Relaxed structures: I-43m Pd16S7(110) on P21/c As2Se3(010)

2 cells of Pd16S7(110) on 2 of As2Se3(010), with [001] along [100]; the film is strained by −3.6% and −4.5% in the plane and +5.1% along its normal. The learned potential PET-MAD placed the film on the substrate, for up to three pairs of terminations. DFT then relaxed up to 6 Å on each side of the interface, with the rest of the substrate held and the rest of the film rigid, and the same atoms of each slab alone.

The interface (40 As, 64 Pd, 28 S and 60 Se atoms), relaxed in r2SCAN+rVV10:
192
Lattice="8.6126 0 0 -0.1093 12.1222 0 0 0 50.4" pbc="T T F"
Se 2.314 10.37 7.001
Se 6.62 10.37 7.001
Se 2.379 4.961 7.157
Se 6.686 4.961 7.157
As 3.853 12.05 7.851
As 8.16 12.05 7.851
As 3.94 3.297 7.993
As 8.246 3.297 7.993
Se 0.331 7.639 8.05
Se 4.638 7.639 8.05
Se 2.532 1.573 8.99
Se 6.838 1.573 8.99
As 1.745 9.346 9.085
As 6.052 9.346 9.085
As 1.745 6.024 9.203
As 6.051 6.024 9.203
Se 0.171 11.004 9.909
Se 4.478 11.004 9.909
Se 0.216 4.325 10.085
Se 4.523 4.325 10.085
Se 4.123 7.921 11.986
Se 8.43 7.921 11.986
Se 4.177 1.185 12.27
Se 8.484 1.185 12.27
As 2.615 6.195 12.833
As 6.922 6.195 12.833
As 2.608 2.859 13.051
As 6.914 2.859 13.051
Se 1.806 10.65 13.098
Se 6.112 10.65 13.098
Se 4.013 4.589 14.058
Se 8.32 4.589 14.058
As 0.4 8.92 14.104
As 4.707 8.92 14.104
As 0.517 0.134 14.323
As 4.823 0.134 14.323
Se 1.97 7.246 14.885
Se 6.276 7.246 14.885
Se 2.025 1.86 15.17
Se 6.331 1.86 15.17
Se 2.172 10.262 16.977
Se 6.478 10.262 16.977
Se 2.227 4.877 17.261
Se 6.534 4.877 17.261
As 3.68 11.988 17.824
As 7.987 11.988 17.824
As 3.797 3.203 18.042
As 8.103 3.203 18.042
Se 0.184 7.533 18.089
Se 4.49 7.533 18.089
Se 2.392 1.472 19.049
Se 6.698 1.472 19.049
As 1.589 9.264 19.096
As 5.895 9.264 19.096
As 1.582 5.927 19.314
As 5.888 5.927 19.314
Se 0.02 10.938 19.876
Se 4.326 10.938 19.876
Se 0.074 4.201 20.161
Se 4.38 4.201 20.161
Se 4.123 7.921 21.968
Se 8.43 7.921 21.968
Se 4.177 1.185 22.252
Se 8.484 1.185 22.252
As 2.615 6.195 22.815
As 6.922 6.195 22.815
As 2.608 2.859 23.033
As 6.914 2.859 23.033
Se 1.806 10.65 23.08
Se 6.112 10.65 23.08
Se 4.013 4.589 24.04
Se 8.32 4.589 24.04
As 0.4 8.92 24.087
As 4.707 8.92 24.087
As 0.517 0.134 24.305
As 4.823 0.134 24.305
Se 1.97 7.246 24.867
Se 6.276 7.246 24.867
Se 2.025 1.86 25.152
Se 6.331 1.86 25.152
Se 6.619 10.404 26.933
Se 1.672 10.38 27.01
Se 6.498 4.655 27.273
Se 1.941 4.912 27.388
As 3.432 11.932 27.709
As 8.475 11.756 27.804
As 3.588 3.287 28.002
Se 4.757 7.604 28
As 7.592 2.716 28.161
Se 8.503 7.545 28.73
Se 2.25 1.425 28.939
As 6.005 9.404 29.014
As 6.412 6.191 29.141
Se 5.908 1.396 29.402
As 1.155 5.643 29.529
Se 4.016 10.77 29.855
As 2.66 8.436 30.145
Se 4.169 4.36 30.186
Se 8.502 10.997 30.18
Se 8.429 3.572 30.312
Pd 0.468 8.653 31.148
Pd 6.477 5.088 31.318
Pd 2.659 6.065 31.331
Pd 6.93 0.252 31.363
Pd 4.804 2.38 31.429
Pd 2.021 11.284 31.463
S 6.916 8.605 32.222
S 2.662 2.519 32.391
Pd 3.077 8.624 32.442
Pd 7.457 2.73 32.478
Pd 5.31 10.185 32.634
Pd 5.294 7.09 32.715
Pd 0.984 1.061 32.85
Pd 1.134 4.187 32.755
S 7.969 5.548 33.084
S 3.589 11.541 33.125
S 3.739 5.616 33.339
S 7.87 11.693 33.281
Pd 5.267 0.982 33.712
Pd 0.921 7.103 33.665
Pd 0.859 10.113 33.775
Pd 5.271 4.019 33.866
Pd 7.399 8.598 34.481
Pd 3.169 2.537 34.598
S 6.761 2.475 34.666
S 2.357 8.612 34.684
Pd 6.678 6.068 34.901
Pd 2.317 12.113 34.938
Pd 0.508 2.609 35.024
Pd 2.333 5.106 35.032
Pd 4.739 8.643 34.954
Pd 6.538 11.111 34.993
Pd 4.601 0.448 36.648
S 1.022 0.727 36.602
Pd 7.22 1.133 36.629
Pd 7.158 3.954 36.63
S 0.901 4.386 36.65
Pd 0.221 6.534 36.624
S 5.267 6.806 36.579
Pd 2.77 10.02 36.637
Pd 0.167 10.716 36.62
S 3.862 2.551 36.745
Pd 4.557 4.664 36.659
Pd 2.85 7.226 36.657
S 8.042 8.616 36.68
S 5.142 10.412 36.65
Pd 0.541 2.53 38.237
Pd 4.792 8.591 38.237
Pd 2.417 0.023 38.304
Pd 2.328 5.092 38.292
Pd 6.669 6.084 38.304
Pd 6.58 11.153 38.292
S 6.84 2.571 38.761
S 2.479 8.632 38.761
Pd 3.13 2.562 38.877
Pd 7.382 8.623 38.877
Pd 5.29 1.035 39.44
Pd 5.264 4.091 39.437
Pd 0.929 7.096 39.44
Pd 0.903 10.152 39.437
S 8.001 5.549 40.033
S 3.679 5.603 40.018
S 3.64 11.611 40.033
S 7.931 11.664 40.018
Pd 1.041 1.035 40.495
Pd 1.018 4.062 40.486
Pd 5.293 7.096 40.495
Pd 5.27 10.123 40.486
Pd 7.511 2.552 41.08
Pd 3.15 8.613 41.08
S 2.611 2.558 41.178
S 6.862 8.619 41.178
Pd 6.634 0.104 41.732
Pd 4.913 2.56 41.7
Pd 6.59 4.994 41.737
Pd 2.273 6.166 41.732
Pd 0.552 8.621 41.7
Pd 2.229 11.055 41.737
Pd 2.928 1.163 43.086
Pd 2.895 3.94 43.086
Pd 7.18 7.224 43.086
Pd 7.147 10.002 43.086
Pd 0.356 0.453 43.161
Pd 0.32 4.659 43.157
Pd 4.608 6.514 43.161
Pd 4.572 10.72 43.157
S 8.18 2.551 43.276
S 3.819 8.612 43.276
S 5.201 0.815 43.401
S 5.162 4.31 43.417
S 0.84 6.876 43.401
S 0.802 10.371 43.417

The strained slab of I-43m Pd16S7(110) alone (64 Pd and 28 S atoms), relaxed in r2SCAN+rVV10:
92
Lattice="8.6126 0 0 -0.1093 12.1222 0 0 0 25.6" pbc="T T F"
Pd 6.753 0.532 7.001
Pd 4.929 2.533 7.001
Pd 5.892 5.072 6.989
Pd 2.392 6.593 7.001
Pd 0.568 8.595 7.001
Pd 1.532 11.133 6.989
S 2.728 2.672 7.233
S 6.98 8.733 7.233
Pd 1.226 4.259 7.801
Pd 5.477 10.32 7.801
Pd 0.985 1.357 7.936
Pd 7.424 3.036 7.914
Pd 5.237 7.418 7.936
Pd 3.063 9.097 7.914
S 7.917 5.454 8.066
S 3.556 11.516 8.067
S 3.905 5.646 8.29
S 8.157 11.707 8.29
Pd 5.145 0.885 9.153
Pd 0.784 6.946 9.153
Pd 5.19 4.019 9.412
Pd 0.829 10.08 9.412
Pd 3.01 2.545 9.582
Pd 7.262 8.606 9.582
S 6.676 2.397 10.004
Pd 6.744 6.055 10.013
S 2.315 8.458 10.004
Pd 2.383 12.116 10.013
Pd 2.497 5.114 10.112
Pd 6.749 11.175 10.112
Pd 0.404 2.629 10.231
Pd 4.655 8.69 10.231
S 1.078 0.67 11.741
S 0.975 4.424 11.749
S 5.329 6.731 11.741
S 5.227 10.485 11.749
S 3.688 2.541 11.828
Pd 7.159 3.981 11.827
S 7.94 8.602 11.828
Pd 2.798 10.041 11.827
Pd 4.564 0.475 11.851
Pd 7.205 1.121 11.89
Pd 4.522 4.615 11.942
Pd 0.204 6.536 11.851
Pd 2.844 7.182 11.89
Pd 0.162 10.677 11.942
Pd 0.54 2.513 13.424
Pd 4.791 8.574 13.424
Pd 2.417 0.005 13.491
Pd 2.327 5.075 13.479
Pd 6.668 6.066 13.491
Pd 6.579 11.136 13.479
S 6.839 2.553 13.948
S 2.478 8.615 13.948
Pd 3.129 2.545 14.064
Pd 7.381 8.606 14.064
Pd 5.289 1.018 14.628
Pd 5.263 4.073 14.625
Pd 0.928 7.079 14.628
Pd 0.902 10.134 14.625
S 8 5.532 15.221
S 3.679 5.586 15.206
S 3.64 11.593 15.221
S 7.93 11.647 15.206
Pd 1.04 1.018 15.683
Pd 1.017 4.045 15.674
Pd 5.292 7.079 15.683
Pd 5.269 10.106 15.674
Pd 7.51 2.535 16.267
Pd 3.149 8.596 16.267
S 2.61 2.541 16.365
S 6.861 8.602 16.365
Pd 6.633 0.087 16.919
Pd 4.912 2.543 16.888
Pd 6.589 4.976 16.925
Pd 2.272 6.148 16.919
Pd 0.552 8.604 16.888
Pd 2.228 11.037 16.925
Pd 0.355 0.436 18.348
Pd 2.927 1.145 18.273
Pd 2.894 3.923 18.273
Pd 0.319 4.642 18.345
Pd 4.607 6.497 18.348
Pd 7.179 7.206 18.273
Pd 7.146 9.984 18.273
Pd 4.571 10.703 18.345
S 8.179 2.534 18.464
S 3.818 8.595 18.464
S 5.2 0.798 18.588
S 5.162 4.293 18.604
S 0.839 6.859 18.588
S 0.801 10.354 18.604

The interface (40 As, 64 Pd, 28 S and 60 Se atoms), relaxed in r2SCAN+rVV10:
192
Lattice="8.6126 0 0 -0.1093 12.1222 0 0 0 50.4" pbc="T T F"
Se 2.314 10.37 6.851
Se 6.62 10.37 6.851
Se 2.379 4.961 7.007
Se 6.686 4.961 7.007
As 3.853 12.05 7.7
As 8.16 12.05 7.7
As 3.94 3.297 7.843
As 8.246 3.297 7.843
Se 0.331 7.639 7.9
Se 4.638 7.639 7.9
Se 2.532 1.573 8.839
Se 6.838 1.573 8.839
As 1.745 9.346 8.934
As 6.052 9.346 8.934
As 1.745 6.024 9.053
As 6.051 6.024 9.053
Se 0.171 11.004 9.758
Se 4.478 11.004 9.758
Se 0.216 4.325 9.935
Se 4.523 4.325 9.935
Se 4.123 7.921 11.835
Se 8.43 7.921 11.835
Se 4.177 1.185 12.12
Se 8.484 1.185 12.12
As 2.615 6.195 12.683
As 6.922 6.195 12.683
As 2.608 2.859 12.901
As 6.914 2.859 12.901
Se 1.806 10.65 12.947
Se 6.112 10.65 12.947
Se 4.013 4.589 13.908
Se 8.32 4.589 13.908
As 0.4 8.92 13.954
As 4.707 8.92 13.954
As 0.517 0.134 14.172
As 4.823 0.134 14.172
Se 1.97 7.246 14.735
Se 6.276 7.246 14.735
Se 2.025 1.86 15.02
Se 6.331 1.86 15.02
Se 2.172 10.262 16.826
Se 6.478 10.262 16.826
Se 2.227 4.877 17.111
Se 6.534 4.877 17.111
As 3.68 11.988 17.674
As 7.987 11.988 17.674
As 3.797 3.203 17.892
As 8.103 3.203 17.892
Se 0.184 7.533 17.938
Se 4.49 7.533 17.938
Se 2.392 1.472 18.899
Se 6.698 1.472 18.899
As 1.589 9.264 18.945
As 5.895 9.264 18.945
As 1.582 5.927 19.163
As 5.888 5.927 19.163
Se 0.02 10.938 19.726
Se 4.326 10.938 19.726
Se 0.074 4.201 20.011
Se 4.38 4.201 20.011
Se 4.123 7.921 21.817
Se 8.43 7.921 21.817
Se 4.177 1.185 22.102
Se 8.484 1.185 22.102
As 2.615 6.195 22.664
As 6.922 6.195 22.664
As 2.608 2.859 22.883
As 6.914 2.859 22.883
Se 1.806 10.65 22.929
Se 6.112 10.65 22.929
Se 4.013 4.589 23.89
Se 8.32 4.589 23.89
As 0.4 8.92 23.936
As 4.707 8.92 23.936
As 0.517 0.134 24.154
As 4.823 0.134 24.154
Se 1.97 7.246 24.717
Se 6.276 7.246 24.717
Se 2.025 1.86 25.002
Se 6.331 1.86 25.002
Se 2.359 10.377 26.764
Se 2.43 4.924 26.931
Se 6.691 10.383 27.028
Se 6.754 4.906 27.169
As 3.849 12.096 27.625
As 3.957 3.237 27.741
As 8.199 12.075 27.754
As 8.313 3.242 27.852
Se 0.302 7.649 27.933
Se 4.851 7.645 28.308
Se 2.547 1.563 28.809
Se 6.905 1.569 28.883
As 1.87 9.275 28.864
As 1.894 6.083 28.974
As 6.15 9.458 29.304
As 6.184 5.881 29.362
Se 4.322 11.048 29.796
Se 4.322 4.317 29.909
Se 0.393 10.909 29.92
Se 0.434 4.428 30.024
Pd 4.603 0.193 32.039
S 6.883 3.326 31.967
S 2.465 9.35 31.996
Pd 6.189 9.739 32.04
S 6.82 11.979 31.96
S 1.115 1.581 32.092
Pd 4.552 2.979 32.052
Pd 1.943 3.703 32.105
Pd 6.233 5.566 32.079
S 2.504 5.972 32.065
S 5.345 7.647 32.099
Pd 0.162 9.056 32.124
Pd 1.881 11.603 32.078
Pd 0.191 6.26 32.157
Pd 6.54 1.592 33.604
Pd 8.245 4.049 33.637
Pd 3.947 5.185 33.648
Pd 3.894 10.12 33.608
Pd 8.185 11.255 33.626
Pd 2.134 7.677 33.69
S 4.24 1.597 34.017
S 8.461 7.67 34.097
Pd 0.538 1.591 34.314
Pd 4.764 7.659 34.328
Pd 2.677 0.07 34.743
Pd 2.656 3.107 34.761
Pd 6.91 6.125 34.775
Pd 6.879 9.193 34.775
S 1.057 4.595 35.323
S 5.349 4.616 35.339
S 0.986 10.705 35.332
S 5.287 10.686 35.304
Pd 6.938 0.082 35.902
Pd 6.924 3.115 35.913
Pd 2.579 6.137 35.922
Pd 2.561 9.203 35.922
Pd 4.764 1.607 36.39
Pd 0.414 7.671 36.408
S 8.503 1.6 36.595
S 4.135 7.671 36.597
Pd 3.96 4.138 37.04
Pd 8.297 5.131 37.028
Pd 8.212 10.199 37.04
Pd 3.936 11.193 37.028
Pd 2.172 1.574 37.094
Pd 6.424 7.635 37.094
Pd 0.18 3.036 38.644
Pd 6.159 3.664 38.644
Pd 4.432 9.097 38.644
Pd 1.798 9.726 38.644
Pd 0.225 0.154 38.673
S 5.312 1.597 38.668
Pd 1.844 5.604 38.655
S 6.895 5.794 38.746
Pd 4.477 6.215 38.673
S 0.951 7.658 38.668
Pd 6.096 11.665 38.655
S 2.534 11.855 38.746
S 2.586 3.475 38.752
S 6.837 9.536 38.752
Pd 2.065 1.606 40.285
Pd 6.316 7.667 40.285
Pd 4.054 4.162 40.43
Pd 8.362 5.089 40.43
Pd 8.306 10.223 40.43
Pd 4.001 11.15 40.43
S 8.354 1.602 40.5
S 3.993 7.663 40.5
Pd 4.628 1.594 40.885
Pd 0.267 7.655 40.885
Pd 6.839 0.1 41.29
Pd 6.809 3.09 41.274
Pd 2.478 6.161 41.29
Pd 2.448 9.152 41.274
S 1.053 4.631 42.296
S 5.366 4.608 42.278
S 1.006 10.669 42.278
S 5.304 10.693 42.296
Pd 2.639 0.133 42.573
Pd 2.632 3.089 42.59
Pd 6.891 6.194 42.573
Pd 6.884 9.15 42.59
Pd 0.392 1.624 42.701
Pd 4.644 7.685 42.701
S 4.256 1.61 43.212
S 8.508 7.671 43.212
Pd 7.944 3.947 43.546
Pd 3.583 10.009 43.546
Pd 6.471 1.587 43.566
Pd 3.684 5.334 43.555
Pd 2.11 7.648 43.566
Pd 7.936 11.395 43.555

The strained slab of I-43m Pd16S7(110) alone (64 Pd and 28 S atoms), relaxed in r2SCAN+rVV10:
92
Lattice="8.6126 0 0 -0.1093 12.1222 0 0 0 25.6" pbc="T T F"
S 6.806 3.335 6.945
S 2.445 9.396 6.945
S 2.477 5.942 6.955
S 6.728 12.003 6.955
S 1.342 1.596 7.07
S 5.594 7.658 7.071
Pd 1.953 3.734 7.174
Pd 6.238 5.529 7.174
Pd 6.205 9.796 7.174
Pd 1.878 11.59 7.174
Pd 4.589 0.219 7.32
Pd 4.561 2.988 7.327
Pd 0.228 6.28 7.32
Pd 0.2 9.049 7.327
Pd 8.223 4.02 8.633
Pd 3.897 5.249 8.64
Pd 3.862 10.081 8.632
Pd 8.148 11.31 8.64
Pd 6.574 1.607 8.679
Pd 2.213 7.668 8.679
S 4.282 1.602 9.22
S 8.534 7.664 9.22
Pd 0.592 1.604 9.276
Pd 4.843 7.665 9.277
Pd 2.693 0.074 9.85
Pd 6.945 6.135 9.85
Pd 2.674 3.12 9.855
Pd 6.926 9.182 9.855
S 1.026 4.582 10.354
S 5.311 4.674 10.368
S 5.277 10.643 10.354
S 0.95 10.735 10.368
Pd 6.944 0.058 10.95
Pd 6.92 3.169 10.944
Pd 2.559 9.23 10.944
Pd 2.583 6.119 10.95
Pd 4.814 1.612 11.491
Pd 0.453 7.673 11.491
S 8.509 1.621 11.551
S 4.148 7.682 11.552
Pd 3.976 4.141 12.104
Pd 8.313 5.134 12.091
Pd 8.227 10.202 12.104
Pd 3.952 11.195 12.091
Pd 2.188 1.576 12.157
Pd 6.44 7.637 12.157
Pd 0.241 0.156 13.736
S 5.328 1.599 13.731
Pd 0.196 3.038 13.707
Pd 6.175 3.667 13.707
Pd 1.86 5.607 13.718
Pd 4.493 6.218 13.736
S 0.967 7.66 13.731
Pd 4.447 9.099 13.707
Pd 1.814 9.728 13.707
Pd 6.112 11.668 13.718
S 2.601 3.477 13.816
S 6.911 5.797 13.809
S 6.853 9.538 13.816
S 2.55 11.858 13.809
Pd 2.081 1.609 15.349
Pd 6.332 7.67 15.349
Pd 4.07 4.164 15.493
Pd 8.378 5.091 15.494
Pd 8.321 10.226 15.493
Pd 4.017 11.152 15.494
S 8.37 1.604 15.564
S 4.009 7.666 15.564
Pd 4.644 1.597 15.949
Pd 0.283 7.658 15.949
Pd 6.825 3.093 16.337
Pd 2.464 9.154 16.337
Pd 6.855 0.102 16.354
Pd 2.494 6.163 16.354
S 5.382 4.61 17.342
S 1.021 10.671 17.342
S 1.069 4.634 17.36
S 5.32 10.695 17.36
Pd 2.655 0.135 17.637
Pd 6.907 6.196 17.637
Pd 2.648 3.092 17.654
Pd 6.9 9.153 17.654
Pd 0.408 1.626 17.765
Pd 4.66 7.687 17.765
S 4.272 1.612 18.276
S 8.524 7.673 18.276
Pd 6.486 1.589 18.63
Pd 7.96 3.95 18.61
Pd 3.7 5.336 18.618
Pd 2.125 7.651 18.63
Pd 3.599 10.011 18.61
Pd 7.952 11.397 18.618
